Relaxed structures: Pbcn Mo2C(111) on Pnnm OsSb2(010)

2 cells of Mo2C(111) on 5 of OsSb2(010), with [10-1] along [101]; the film is strained by +1.7% and −3.9% in the plane and +0.9% along its normal. The learned potential PET-MAD placed the film on the substrate, for up to three pairs of terminations. DFT then relaxed up to 6 Å on each side of the interface, with the rest of the substrate held and the rest of the film rigid, and the same atoms of each slab alone.

The interface (32 C, 64 Mo, 35 Os and 70 Sb atoms), relaxed in r2SCAN+rVV10:
201
Lattice="3.2256 5.95 0 -12.9023 5.95 0 0 0 48" pbc="T T F"
Sb -8.068 4.148 6.744
Sb -4.842 4.148 6.744
Sb -1.616 4.148 6.744
Sb 1.609 4.148 6.744
Sb -8.068 10.098 6.744
Os -9.679 5.864 7.98
Os -6.453 5.864 7.98
Os -3.227 5.864 7.98
Os -0.002 5.864 7.98
Os -9.679 11.814 7.98
Sb -1.615 1.901 8.699
Sb -11.291 7.851 8.699
Sb -8.066 7.851 8.699
Sb -4.84 7.851 8.699
Sb -1.615 7.851 8.699
Sb -9.679 4.85 10.275
Sb -6.453 4.85 10.275
Sb -3.227 4.85 10.275
Sb -0.002 4.85 10.275
Sb -9.679 10.8 10.275
Os -4.841 2.957 11.179
Os -1.616 2.957 11.179
Os -11.293 8.907 11.179
Os -8.067 8.907 11.179
Os -4.841 8.907 11.179
Sb 0 1.079 12.132
Sb -9.677 7.029 12.132
Sb -6.451 7.029 12.132
Sb -3.226 7.029 12.132
Sb 0 7.029 12.132
Sb -8.064 4.054 13.588
Sb -4.838 4.054 13.588
Sb -1.613 4.054 13.588
Sb 1.613 4.054 13.588
Sb -8.064 10.004 13.588
Os 0 0 14.536
Os -9.677 5.95 14.536
Os -6.451 5.95 14.536
Os -3.226 5.95 14.536
Os 0 5.95 14.536
Sb -1.613 1.896 15.484
Sb -11.29 7.846 15.484
Sb -8.064 7.846 15.484
Sb -4.838 7.846 15.484
Sb -1.613 7.846 15.484
Sb -9.677 4.871 16.939
Sb -6.451 4.871 16.939
Sb -3.226 4.871 16.939
Sb 0 4.871 16.939
Sb -9.677 10.821 16.939
Os -4.838 2.975 17.887
Os -1.613 2.975 17.887
Os 1.613 2.975 17.887
Os -8.064 8.925 17.887
Os -4.838 8.925 17.887
Sb 0 1.079 18.835
Sb -9.677 7.029 18.835
Sb -6.451 7.029 18.835
Sb -3.226 7.029 18.835
Sb 0 7.029 18.835
Sb -8.064 4.054 20.291
Sb -4.838 4.054 20.291
Sb -1.613 4.054 20.291
Sb 1.613 4.054 20.291
Sb -8.064 10.004 20.291
Os 0 0 21.239
Os -9.677 5.95 21.239
Os -6.451 5.95 21.239
Os -3.226 5.95 21.239
Os 0 5.95 21.239
Sb -1.613 1.896 22.187
Sb -11.29 7.846 22.187
Sb -8.064 7.846 22.187
Sb -4.838 7.846 22.187
Sb -1.613 7.846 22.187
Sb -9.677 4.871 23.642
Sb -6.451 4.871 23.642
Sb -3.226 4.871 23.642
Sb 0 4.871 23.642
Sb -9.677 10.821 23.642
Os -4.857 2.988 24.544
Os -8.053 8.944 24.538
Os 1.615 3.032 24.639
Os -4.811 8.921 24.595
Os -1.643 2.917 24.663
Sb -9.673 7.059 25.5
Sb -6.457 7.063 25.509
Sb -3.234 7.038 25.559
Sb -0.078 6.986 25.558
Sb 0.06 1.107 25.678
Sb -4.88 4.303 26.762
Sb -7.993 10.111 26.841
Sb -7.982 4.127 26.971
Sb -1.766 3.924 27.094
Sb 1.627 4.433 27.084
Os -9.556 5.92 27.848
Os -0.491 5.941 27.947
Os -6.415 6.064 27.884
Os -3.364 5.973 28.086
Os -12.49 5.945 28.2
Sb -1.686 8.145 28.465
Sb -8.125 7.939 28.576
Sb 1.083 2.412 28.929
Sb -4.919 7.924 28.955
Sb -1.801 1.179 29.175
Mo -1.528 3.923 29.902
Mo -6.65 9.991 30.003
Mo -10.167 6.571 30.306
Mo -2.005 6.399 30.397
Mo -9.021 9.279 30.806
Mo -4.245 3.301 30.893
C -6.128 4.312 30.976
Mo -4.976 5.98 30.967
Mo -0.12 0.067 31.061
C 2.02 4.354 31.179
C -8.506 7.304 31.26
C -0.461 7.341 31.327
Mo -3.972 8.61 31.517
Mo 0.92 2.69 31.605
Mo -7.733 5.43 31.714
Mo 0.311 5.439 31.732
C -0.872 3.726 31.899
C -5.742 9.687 31.859
C -3.296 6.676 32.014
C -11.319 6.713 32.054
Mo -1.909 1.96 32.213
Mo -6.802 7.921 32.264
Mo -2.657 4.725 32.507
Mo -7.5 10.72 32.527
Mo -9.621 7.456 33.037
Mo -1.626 7.416 33.064
Mo -5.489 4.148 33.232
Mo -10.306 10.104 33.295
Mo 0.454 0.85 33.806
Mo -4.411 6.787 33.76
Mo -5.115 9.594 33.937
Mo -0.296 3.646 33.993
C -1.365 1.902 34.248
C -3.809 4.874 34.28
C -6.187 7.849 34.261
C -8.627 10.833 34.311
Mo -7.327 6.129 34.474
Mo 0.741 6.141 34.498
Mo -3.077 2.995 34.838
Mo -7.901 8.941 34.85
C -6.632 4.244 35.034
C 1.439 4.239 35.046
C -9.034 7.245 35.056
C -0.977 7.238 35.052
Mo -10.105 5.517 35.306
Mo -2.064 5.51 35.303
Mo -10.859 8.269 35.562
Mo -2.792 8.281 35.55
Mo -4.934 4.955 36.058
Mo -9.772 10.905 36.058
Mo -0.802 1.714 36.319
Mo -5.64 7.664 36.319
Mo -7.775 4.344 36.804
Mo 0.289 4.344 36.804
Mo -8.489 7.118 37.061
Mo -0.425 7.118 37.061
C 0.905 2.419 37.305
C -9.534 5.382 37.341
C -1.47 5.382 37.341
C -3.933 8.369 37.305
Mo -2.607 3.695 37.532
Mo -7.445 9.645 37.532
Mo -11.261 6.485 37.875
Mo -3.197 6.485 37.875
C -1.941 1.819 38.11
C -4.344 4.799 38.076
C -6.78 7.769 38.11
C -9.182 10.749 38.076
Mo -5.415 3.075 38.287
Mo -10.254 9.025 38.287
Mo -6.155 5.838 38.554
Mo 1.909 5.838 38.554
Mo -0.197 2.47 39.084
Mo -5.035 8.42 39.084
Mo -8.952 5.254 39.401
Mo -0.888 5.254 39.401
Mo -2.997 1.925 39.915
Mo -7.835 7.875 39.915
Mo -3.86 4.701 40.098
Mo -8.698 10.651 40.098
C -4.796 2.92 40.44
C -9.634 8.87 40.44
C -7.308 5.964 40.497
C 0.756 5.964 40.497
Mo -10.775 7.19 40.509
Mo -2.711 7.19 40.509
Mo -6.597 3.999 40.637
Mo 1.467 3.999 40.637
Mo -0.629 0.615 41.11
Mo -5.468 6.565 41.11
C -10.222 5.333 41.161
C -2.158 5.333 41.161
C 0.45 2.344 41.277
Mo -1.358 3.497 41.303
C -4.388 8.294 41.277
Mo -6.197 9.447 41.303

The strained slab of Pbcn Mo2C(111) alone (32 C and 64 Mo atoms), relaxed in r2SCAN+rVV10:
96
Lattice="3.2256 5.95 0 -12.9023 5.95 0 0 0 25.6" pbc="T T F"
Mo -1.843 4.083 7.197
Mo -6.681 10.033 7.197
Mo -10.063 6.556 7.468
Mo -1.999 6.556 7.468
Mo -4.222 3.426 8.035
C -6.126 4.438 8.031
C 1.938 4.438 8.031
C -8.341 7.432 8.009
C -0.277 7.432 8.009
Mo -9.06 9.376 8.034
Mo -0.217 0.183 8.261
Mo -5.056 6.133 8.261
Mo 0.908 2.788 8.647
Mo -3.93 8.738 8.647
Mo -7.792 5.527 8.775
Mo 0.272 5.527 8.775
C -0.88 3.792 8.97
C -11.306 6.809 9.016
C -3.242 6.809 9.017
C -5.718 9.742 8.971
Mo -1.938 2.037 9.31
Mo -6.776 7.987 9.31
Mo -2.651 4.871 9.608
Mo -7.489 10.821 9.608
Mo -9.625 7.531 10.069
Mo -1.561 7.531 10.069
Mo -5.499 4.259 10.319
Mo -10.337 10.209 10.319
Mo 0.451 0.94 10.838
Mo -4.387 6.89 10.838
Mo -0.286 3.701 11.045
Mo -5.124 9.651 11.045
C -1.367 1.968 11.338
C -6.205 7.918 11.338
C -3.803 4.964 11.366
C -8.642 10.914 11.366
Mo -7.342 6.215 11.538
Mo 0.722 6.215 11.538
Mo -3.079 3.073 11.931
Mo -7.917 9.024 11.931
C -6.636 4.329 12.106
C 1.428 4.329 12.106
C -9.046 7.328 12.099
C -0.982 7.328 12.099
Mo -10.12 5.6 12.374
Mo -2.056 5.6 12.374
Mo -10.857 8.356 12.597
Mo -2.793 8.356 12.597
Mo -4.934 5.031 13.122
Mo -9.773 10.981 13.122
Mo -0.802 1.79 13.383
Mo -5.641 7.74 13.383
Mo -7.775 4.42 13.868
Mo 0.289 4.42 13.868
Mo -8.489 7.194 14.125
Mo -0.425 7.194 14.125
C 0.904 2.495 14.369
C -9.535 5.458 14.405
C -1.471 5.458 14.405
C -3.934 8.445 14.369
Mo -2.607 3.771 14.596
Mo -7.446 9.721 14.596
Mo -11.261 6.562 14.939
Mo -3.197 6.562 14.939
C -4.344 4.875 15.14
C -9.183 10.825 15.14
C -1.942 1.895 15.174
C -6.78 7.845 15.174
Mo -5.416 3.151 15.351
Mo -10.254 9.101 15.351
Mo -6.155 5.914 15.618
Mo 1.909 5.914 15.618
Mo -0.197 2.546 16.148
Mo -5.036 8.496 16.148
Mo -8.952 5.33 16.465
Mo -0.888 5.33 16.465
Mo -2.998 2.001 16.979
Mo -7.836 7.951 16.979
Mo -3.86 4.777 17.162
Mo -8.698 10.727 17.162
C -4.796 2.996 17.504
C -9.635 8.946 17.504
C -7.308 6.04 17.561
C 0.756 6.04 17.561
Mo -10.776 7.266 17.573
Mo -2.712 7.266 17.573
Mo -6.598 4.075 17.701
Mo 1.466 4.075 17.701
Mo -0.63 0.691 18.174
C -10.223 5.409 18.225
C -2.159 5.409 18.225
Mo -5.468 6.641 18.174
C 0.449 2.42 18.341
C -4.389 8.37 18.341
Mo -1.359 3.573 18.367
Mo -6.197 9.523 18.367

The interface (32 C, 64 Mo, 35 Os and 70 Sb atoms), relaxed in r2SCAN+rVV10:
201
Lattice="3.2256 5.95 0 -12.9023 5.95 0 0 0 48" pbc="T T F"
Sb -8.068 4.148 6.631
Sb -4.842 4.148 6.631
Sb -1.616 4.148 6.631
Sb 1.609 4.148 6.631
Sb -8.068 10.098 6.631
Os -9.679 5.864 7.867
Os -6.453 5.864 7.867
Os -3.227 5.864 7.867
Os -0.002 5.864 7.867
Os -9.679 11.814 7.867
Sb -1.615 1.901 8.586
Sb -11.291 7.851 8.586
Sb -8.066 7.851 8.586
Sb -4.84 7.851 8.586
Sb -1.615 7.851 8.586
Sb -9.679 4.85 10.162
Sb -6.453 4.85 10.162
Sb -3.227 4.85 10.162
Sb -0.002 4.85 10.162
Sb -9.679 10.8 10.162
Os -4.841 2.957 11.066
Os -1.616 2.957 11.066
Os -11.293 8.907 11.066
Os -8.067 8.907 11.066
Os -4.841 8.907 11.066
Sb 0 1.079 12.019
Sb -9.677 7.029 12.019
Sb -6.451 7.029 12.019
Sb -3.226 7.029 12.019
Sb 0 7.029 12.019
Sb -8.064 4.054 13.475
Sb -4.838 4.054 13.475
Sb -1.613 4.054 13.475
Sb 1.613 4.054 13.475
Sb -8.064 10.004 13.475
Os 0 0 14.423
Os -9.677 5.95 14.423
Os -6.451 5.95 14.423
Os -3.226 5.95 14.423
Os 0 5.95 14.423
Sb -1.613 1.896 15.371
Sb -11.29 7.846 15.371
Sb -8.064 7.846 15.371
Sb -4.838 7.846 15.371
Sb -1.613 7.846 15.371
Sb -9.677 4.871 16.826
Sb -6.451 4.871 16.826
Sb -3.226 4.871 16.826
Sb 0 4.871 16.826
Sb -9.677 10.821 16.826
Os -4.838 2.975 17.774
Os -1.613 2.975 17.774
Os 1.613 2.975 17.774
Os -8.064 8.925 17.774
Os -4.838 8.925 17.774
Sb 0 1.079 18.722
Sb -9.677 7.029 18.722
Sb -6.451 7.029 18.722
Sb -3.226 7.029 18.722
Sb 0 7.029 18.722
Sb -8.064 4.054 20.178
Sb -4.838 4.054 20.178
Sb -1.613 4.054 20.178
Sb 1.613 4.054 20.178
Sb -8.064 10.004 20.178
Os 0 0 21.126
Os -9.677 5.95 21.126
Os -6.451 5.95 21.126
Os -3.226 5.95 21.126
Os 0 5.95 21.126
Sb -1.613 1.896 22.074
Sb -11.29 7.846 22.074
Sb -8.064 7.846 22.074
Sb -4.838 7.846 22.074
Sb -1.613 7.846 22.074
Sb -9.677 4.871 23.529
Sb -6.451 4.871 23.529
Sb -3.226 4.871 23.529
Sb 0 4.871 23.529
Sb -9.677 10.821 23.529
Os -1.618 2.985 24.419
Os -4.823 2.981 24.462
Os -11.314 8.867 24.537
Os -4.828 8.932 24.496
Os -8.078 8.976 24.514
Sb -3.22 7.047 25.4
Sb -0.004 7.047 25.442
Sb -6.451 7.053 25.399
Sb -0.072 1.042 25.452
Sb -9.649 7.027 25.532
Sb -1.579 4.291 26.629
Sb -4.796 4.131 26.813
Sb -7.98 4.112 26.871
Sb -8.119 10.374 26.92
Sb 1.499 3.932 26.967
Os -3.162 5.967 27.726
Os -6.36 5.997 27.781
Os 2.764 5.955 27.828
Os -0.084 5.989 27.973
Os -9.372 5.873 28.091
Sb -1.727 2.218 28.352
Sb -7.955 7.984 28.45
Sb -1.665 7.948 28.678
Sb -4.689 7.727 28.825
Sb -11.428 7.222 29.06
Mo 0.865 3.979 29.746
Mo -7.416 4.226 29.77
Mo 1.783 6.53 30.429
Mo -6.363 6.624 30.551
Mo -7.038 9.472 30.634
C -10.391 10.561 30.695
Mo -2.235 3.422 30.759
C -5.657 4.694 30.752
C -3.228 1.709 30.927
C -8.16 7.771 30.883
Mo -1.077 5.977 30.956
Mo -9.214 6.035 31.088
Mo -5.038 2.803 31.289
C -0.374 4.044 31.459
C -8.493 4.087 31.537
C -2.859 7.018 31.512
Mo -9.848 8.756 31.528
C -10.955 7.053 31.619
Mo -3.927 5.319 31.76
Mo -8.794 11.293 31.84
Mo 0.154 2.132 32.031
Mo -4.681 8.095 31.978
Mo -6.823 4.801 32.583
Mo 1.242 4.798 32.557
Mo -2.638 1.493 32.895
Mo -7.508 7.501 32.908
Mo -1.529 4.196 33.332
Mo -6.382 10.143 33.352
Mo -2.306 6.963 33.567
Mo -10.372 6.931 33.652
C -0.934 2.261 33.822
C -3.358 5.218 33.797
C -5.763 8.213 33.809
C -8.215 11.147 33.846
Mo -4.481 3.537 34.09
Mo -9.339 9.471 34.068
Mo -0.268 0.361 34.416
Mo -5.072 6.324 34.387
C -6.191 4.62 34.613
C 1.84 4.609 34.617
C -0.564 7.579 34.632
C -8.619 7.578 34.659
Mo 0.77 2.877 34.882
Mo -4.057 8.835 34.862
Mo -8 5.642 35.136
Mo 0.048 5.646 35.126
Mo -2.071 2.334 35.634
Mo -6.909 8.284 35.634
Mo -10.841 5.043 35.896
Mo -2.777 5.043 35.896
Mo -9.757 7.672 36.377
Mo -1.693 7.672 36.377
Mo -5.625 4.501 36.638
Mo 2.439 4.501 36.638
C 1.373 2.774 36.886
C -9.135 5.756 36.889
C -1.071 5.756 36.889
C -3.465 8.724 36.886
Mo 0.251 1.077 37.108
Mo -4.587 7.027 37.108
Mo -0.352 3.867 37.459
Mo -5.19 9.817 37.459
C -1.47 2.167 37.665
C -3.917 5.144 37.676
C -6.309 8.117 37.665
C -8.755 11.095 37.676
Mo -7.401 6.407 37.896
Mo 0.663 6.407 37.896
Mo -3.258 3.218 38.123
Mo -8.097 9.168 38.123
Mo -10.256 5.796 38.669
Mo -2.192 5.796 38.669
Mo -10.981 8.514 38.915
Mo -2.917 8.514 38.915
Mo -5.031 5.28 39.487
Mo -9.87 11.23 39.487
Mo -0.933 2.061 39.705
Mo -5.771 8.011 39.705
C -4.408 3.311 39.856
C -9.246 9.261 39.856
C -6.792 6.301 40.057
C 1.271 6.301 40.057
Mo -7.87 4.589 40.156
Mo 0.194 4.589 40.156
Mo -8.587 7.314 40.31
Mo -0.523 7.314 40.31
Mo -2.629 3.951 40.728
Mo -7.467 9.901 40.728
C 0.687 2.684 40.864
C -9.56 5.599 40.865
C -1.496 5.599 40.865
Mo -11.356 6.735 40.949
Mo -3.292 6.735 40.949
C -4.151 8.634 40.864
Mo -5.572 3.368 41.439
Mo -10.41 9.319 41.439

The strained slab of Pbcn Mo2C(111) alone (32 C and 64 Mo atoms), relaxed in r2SCAN+rVV10:
96
Lattice="3.2256 5.95 0 -12.9023 5.95 0 0 0 25.6" pbc="T T F"
Mo -7.396 4.048 7.102
Mo 0.668 4.048 7.102
Mo -1.534 0.757 7.642
C -3.362 1.863 7.631
C -5.593 4.757 7.614
C 2.47 4.757 7.614
Mo -6.373 6.707 7.643
C -8.2 7.814 7.631
Mo -2.251 3.534 7.841
Mo -7.089 9.484 7.841
Mo -9.208 6.109 8.189
Mo -1.144 6.109 8.189
Mo -5.036 2.878 8.436
C -11.011 7.127 8.431
C -2.947 7.127 8.431
Mo -9.874 8.828 8.436
C -8.52 4.175 8.687
C -0.456 4.176 8.687
Mo -3.967 5.404 8.844
Mo -8.805 11.354 8.844
Mo 0.138 2.194 9.065
Mo -4.7 8.144 9.065
Mo -6.791 4.894 9.63
Mo 1.273 4.894 9.63
Mo -2.692 1.596 9.88
Mo -7.53 7.546 9.88
Mo -1.617 4.228 10.412
Mo -6.455 10.178 10.412
Mo -10.388 6.996 10.607
Mo -2.324 6.996 10.607
C -0.969 2.304 10.875
C -3.417 5.276 10.873
C -5.807 8.254 10.875
C -8.255 11.226 10.873
Mo -4.529 3.57 11.094
Mo -9.367 9.52 11.094
Mo -0.28 0.425 11.474
Mo -5.119 6.375 11.474
C -6.243 4.672 11.663
C 1.821 4.672 11.663
C -8.669 7.631 11.672
C -0.605 7.631 11.672
Mo 0.737 2.939 11.922
Mo -4.101 8.889 11.922
Mo -8.046 5.709 12.175
Mo 0.018 5.709 12.175
Mo -2.117 2.388 12.675
Mo -6.955 8.338 12.675
Mo -10.887 5.097 12.936
Mo -2.823 5.097 12.936
Mo -9.803 7.725 13.417
Mo -1.739 7.725 13.417
Mo -5.671 4.554 13.678
Mo 2.393 4.554 13.678
C 1.328 2.827 13.927
C -9.181 5.809 13.93
C -1.117 5.809 13.93
C -3.511 8.777 13.927
Mo 0.205 1.13 14.149
Mo -4.633 7.08 14.149
Mo -8.461 3.92 14.499
Mo -0.397 3.92 14.499
C -1.516 2.22 14.706
C -3.963 5.198 14.716
C -6.355 8.17 14.706
C -8.801 11.148 14.716
Mo -7.447 6.46 14.936
Mo 0.617 6.46 14.936
Mo -3.304 3.271 15.164
Mo -8.142 9.221 15.164
Mo -10.302 5.85 15.71
Mo -2.238 5.85 15.71
Mo -11.027 8.567 15.955
Mo -2.963 8.567 15.955
Mo -5.077 5.333 16.528
Mo -9.915 11.283 16.528
Mo -0.979 2.115 16.746
Mo -5.817 8.065 16.746
C -4.454 3.364 16.897
C -9.292 9.314 16.897
C -6.838 6.354 17.097
C 1.226 6.355 17.097
Mo -7.916 4.642 17.197
Mo 0.148 4.642 17.197
Mo -8.633 7.367 17.35
Mo -0.569 7.367 17.35
Mo -2.674 4.005 17.769
Mo -7.513 9.955 17.769
C 0.641 2.738 17.904
C -9.606 5.653 17.905
C -1.542 5.653 17.905
C -4.197 8.688 17.904
Mo -11.402 6.788 17.99
Mo -3.338 6.788 17.99
Mo -5.618 3.422 18.479
Mo -10.456 9.372 18.479

The interface (32 C, 64 Mo, 35 Os and 70 Sb atoms), relaxed in r2SCAN+rVV10:
201
Lattice="3.2256 5.95 0 -12.9023 5.95 0 0 0 48" pbc="T T F"
Sb -8.068 4.148 6.61
Sb -4.842 4.148 6.61
Sb -1.616 4.148 6.61
Sb 1.609 4.148 6.61
Sb -8.068 10.098 6.61
Os -9.679 5.864 7.846
Os -6.453 5.864 7.846
Os -3.227 5.864 7.846
Os -0.002 5.864 7.846
Os -9.679 11.814 7.846
Sb -1.615 1.901 8.565
Sb -11.291 7.851 8.565
Sb -8.066 7.851 8.565
Sb -4.84 7.851 8.565
Sb -1.615 7.851 8.565
Sb -9.679 4.85 10.141
Sb -6.453 4.85 10.141
Sb -3.227 4.85 10.141
Sb -0.002 4.85 10.141
Sb -9.679 10.8 10.141
Os -4.841 2.957 11.044
Os -1.616 2.957 11.044
Os -11.293 8.907 11.044
Os -8.067 8.907 11.044
Os -4.841 8.907 11.044
Sb 0 1.079 11.998
Sb -9.677 7.029 11.998
Sb -6.451 7.029 11.998
Sb -3.226 7.029 11.998
Sb 0 7.029 11.998
Sb -8.064 4.054 13.453
Sb -4.838 4.054 13.453
Sb -1.613 4.054 13.453
Sb 1.613 4.054 13.453
Sb -8.064 10.004 13.453
Os 0 0 14.401
Os -9.677 5.95 14.401
Os -6.451 5.95 14.401
Os -3.226 5.95 14.401
Os 0 5.95 14.401
Sb -1.613 1.896 15.35
Sb -11.29 7.846 15.35
Sb -8.064 7.846 15.35
Sb -4.838 7.846 15.35
Sb -1.613 7.846 15.35
Sb -9.677 4.871 16.805
Sb -6.451 4.871 16.805
Sb -3.226 4.871 16.805
Sb 0 4.871 16.805
Sb -9.677 10.821 16.805
Os -4.838 2.975 17.753
Os -1.613 2.975 17.753
Os 1.613 2.975 17.753
Os -8.064 8.925 17.753
Os -4.838 8.925 17.753
Sb 0 1.079 18.701
Sb -9.677 7.029 18.701
Sb -6.451 7.029 18.701
Sb -3.226 7.029 18.701
Sb 0 7.029 18.701
Sb -8.064 4.054 20.157
Sb -4.838 4.054 20.157
Sb -1.613 4.054 20.157
Sb 1.613 4.054 20.157
Sb -8.064 10.004 20.157
Os 0 0 21.105
Os -9.677 5.95 21.105
Os -6.451 5.95 21.105
Os -3.226 5.95 21.105
Os 0 5.95 21.105
Sb -1.613 1.896 22.053
Sb -11.29 7.846 22.053
Sb -8.064 7.846 22.053
Sb -4.838 7.846 22.053
Sb -1.613 7.846 22.053
Sb -9.677 4.871 23.508
Sb -6.451 4.871 23.508
Sb -3.226 4.871 23.508
Sb 0 4.871 23.508
Sb -9.677 10.821 23.508
Os -4.855 2.988 24.411
Os -8.064 8.934 24.44
Os -1.652 2.911 24.513
Os 1.649 3.039 24.495
Os -4.824 8.92 24.456
Sb 0.086 1.123 25.442
Sb -3.238 7.029 25.389
Sb -0.092 6.983 25.404
Sb -6.471 7.059 25.387
Sb -9.67 7.045 25.452
Sb -4.894 4.281 26.65
Sb -7.987 4.105 26.833
Sb -8.007 10.053 26.806
Sb 1.663 4.482 26.861
Sb -1.76 3.907 26.957
Os -6.475 6.053 27.737
Os -0.467 5.917 27.777
Os -3.272 5.952 27.783
Os -12.434 6.149 27.825
Os -9.565 5.84 27.858
Sb -1.622 8.104 28.38
Sb -8.195 7.879 28.612
Sb -1.713 1.174 28.712
Sb -4.856 7.875 28.731
Sb 1.224 2.566 28.823
Mo -1.898 3.926 29.909
Mo -6.748 9.774 30.123
C -3.736 4.9 30.231
Mo -10.526 6.519 30.213
Mo -2.635 6.644 30.403
C -8.575 10.872 30.374
C -1.314 2.038 30.633
C -6.176 7.881 30.685
Mo -9.625 9.178 30.842
Mo -4.791 3.275 30.892
C -6.596 4.372 31.148
Mo -5.396 5.999 31.088
Mo 2.732 6.052 31.096
C 1.537 4.447 31.244
C -8.95 7.256 31.31
C -0.877 7.313 31.289
Mo 0.485 2.708 31.491
Mo -4.342 8.559 31.528
Mo -0.36 5.391 31.668
Mo -8.36 5.363 31.778
Mo -2.452 2.123 32.287
Mo -7.309 8.03 32.333
Mo -3.141 4.792 32.492
Mo -7.947 10.732 32.515
Mo -10.083 7.428 33.068
Mo -1.977 7.426 33.1
Mo -5.99 4.273 33.297
Mo 2.088 4.274 33.303
C 1.031 2.532 33.535
C -9.463 5.494 33.537
C -1.386 5.493 33.488
C -3.795 8.465 33.542
Mo -0.078 0.826 33.745
Mo -4.923 6.763 33.773
Mo -0.696 3.618 34.085
Mo -5.529 9.562 34.107
C -1.815 1.911 34.299
C -4.227 4.861 34.308
C -6.657 7.861 34.323
C -9.066 10.824 34.33
Mo -7.721 6.123 34.578
Mo 0.345 6.123 34.563
Mo -8.466 8.902 34.849
Mo -3.607 2.959 34.865
Mo -10.591 5.576 35.312
Mo -2.522 5.574 35.299
Mo -11.301 8.288 35.595
Mo -3.237 8.288 35.595
Mo -5.367 4.975 36.098
Mo 2.697 4.975 36.098
Mo -1.24 1.786 36.326
Mo -6.078 7.736 36.326
C -4.759 3.052 36.597
C -7.152 6.019 36.601
C 0.912 6.019 36.601
C -9.597 9.002 36.597
Mo -8.285 4.329 36.801
Mo -0.221 4.329 36.801
Mo -8.881 7.116 37.157
Mo -0.817 7.116 37.157
C 0.494 2.441 37.338
C -4.345 8.391 37.338
C -10.009 5.416 37.362
C -1.945 5.416 37.362
Mo -3.04 3.701 37.638
Mo -7.878 9.651 37.638
Mo -11.806 6.458 37.837
Mo -3.742 6.458 37.837
Mo -5.881 3.115 38.38
Mo -10.719 9.065 38.38
Mo -6.61 5.819 38.63
Mo 1.454 5.819 38.63
Mo -0.659 2.552 39.093
Mo -5.498 8.502 39.093
Mo -9.47 5.388 39.412
Mo -1.406 5.388 39.412
C -0.064 0.615 39.612
C -4.902 6.565 39.612
C -2.449 3.618 39.707
C -7.288 9.568 39.707
Mo -3.584 1.889 39.931
Mo -8.423 7.839 39.931
Mo -4.244 4.635 40.029
Mo -9.083 10.585 40.029
Mo -11.165 7.208 40.434
Mo -3.101 7.208 40.434
C -5.271 2.964 40.607
C -7.811 5.933 40.589
C 0.253 5.933 40.589
C -10.11 8.914 40.607
Mo -7.136 3.98 40.724
Mo 0.928 3.98 40.724
Mo -1.281 0.88 41.189
Mo -6.119 6.831 41.189
Mo -1.484 3.328 41.476
Mo -6.322 9.278 41.476

The strained slab of Pbcn Mo2C(111) alone (32 C and 64 Mo atoms), relaxed in r2SCAN+rVV10:
96
Lattice="3.2256 5.95 0 -12.9023 5.95 0 0 0 25.6" pbc="T T F"
C -3.679 5.005 7.211
C -8.517 10.955 7.211
C -1.079 1.994 7.295
Mo -1.861 3.846 7.288
C -5.917 7.944 7.295
Mo -6.699 9.796 7.288
Mo -10.66 6.737 7.451
Mo -2.596 6.737 7.451
Mo -4.752 3.38 7.832
Mo -9.59 9.331 7.832
C -6.538 4.464 8.028
C 1.526 4.464 8.028
Mo -5.337 6.135 8.006
Mo 2.727 6.135 8.006
C -8.823 7.36 8.009
C -0.759 7.36 8.009
Mo 0.57 2.683 8.429
Mo -4.268 8.633 8.429
Mo -8.309 5.449 8.628
Mo -0.245 5.449 8.628
Mo -2.366 2.14 9.12
Mo -7.204 8.091 9.12
Mo -3.089 4.891 9.448
Mo -7.927 10.841 9.448
Mo -9.991 7.47 9.943
Mo -1.927 7.47 9.943
Mo -5.907 4.304 10.195
Mo 2.157 4.304 10.195
C 1.093 2.575 10.445
C -9.379 5.558 10.427
C -1.315 5.558 10.427
C -3.745 8.525 10.445
Mo -0.039 0.879 10.65
Mo -4.877 6.829 10.65
Mo -0.643 3.668 11.01
Mo -5.482 9.618 11.01
C -1.769 1.971 11.176
C -4.175 4.933 11.23
C -6.607 7.921 11.176
C -9.013 10.883 11.23
Mo -7.654 6.176 11.465
Mo 0.41 6.176 11.465
Mo -3.539 3.013 11.732
Mo -8.377 8.963 11.732
Mo -10.522 5.639 12.21
Mo -2.458 5.639 12.21
Mo -11.234 8.338 12.486
Mo -3.17 8.338 12.486
Mo -5.301 5.025 12.989
Mo -10.139 10.975 12.989
Mo -1.174 1.836 13.217
Mo -6.012 7.786 13.217
C -4.692 3.103 13.488
C -7.086 6.069 13.492
C 0.978 6.069 13.492
C -9.531 9.053 13.488
Mo -8.219 4.38 13.692
Mo -0.155 4.38 13.692
Mo -8.814 7.166 14.048
Mo -0.75 7.166 14.048
C 0.56 2.491 14.229
C -4.278 8.441 14.229
C -9.943 5.466 14.253
C -1.879 5.466 14.253
Mo -2.974 3.751 14.529
Mo -7.812 9.701 14.529
Mo -11.74 6.508 14.728
Mo -3.676 6.508 14.728
Mo -5.815 3.165 15.271
Mo -10.653 9.115 15.271
Mo -6.544 5.869 15.521
Mo 1.52 5.869 15.521
Mo -0.593 2.602 15.984
Mo -5.431 8.552 15.984
Mo -9.404 5.438 16.303
Mo -1.34 5.438 16.303
C 0.002 0.665 16.503
C -4.836 6.615 16.503
C -2.383 3.668 16.598
C -7.222 9.618 16.598
Mo -3.518 1.939 16.823
Mo -8.356 7.889 16.823
Mo -4.178 4.685 16.92
Mo -9.017 10.635 16.92
Mo -11.099 7.258 17.326
Mo -3.035 7.258 17.326
C -5.205 3.015 17.498
C -7.745 5.984 17.48
C 0.319 5.984 17.48
C -10.043 8.964 17.498
Mo -7.07 4.03 17.615
Mo 0.994 4.03 17.615
Mo -1.215 0.931 18.08
Mo -6.053 6.881 18.08
Mo -1.417 3.379 18.367
Mo -6.256 9.329 18.367
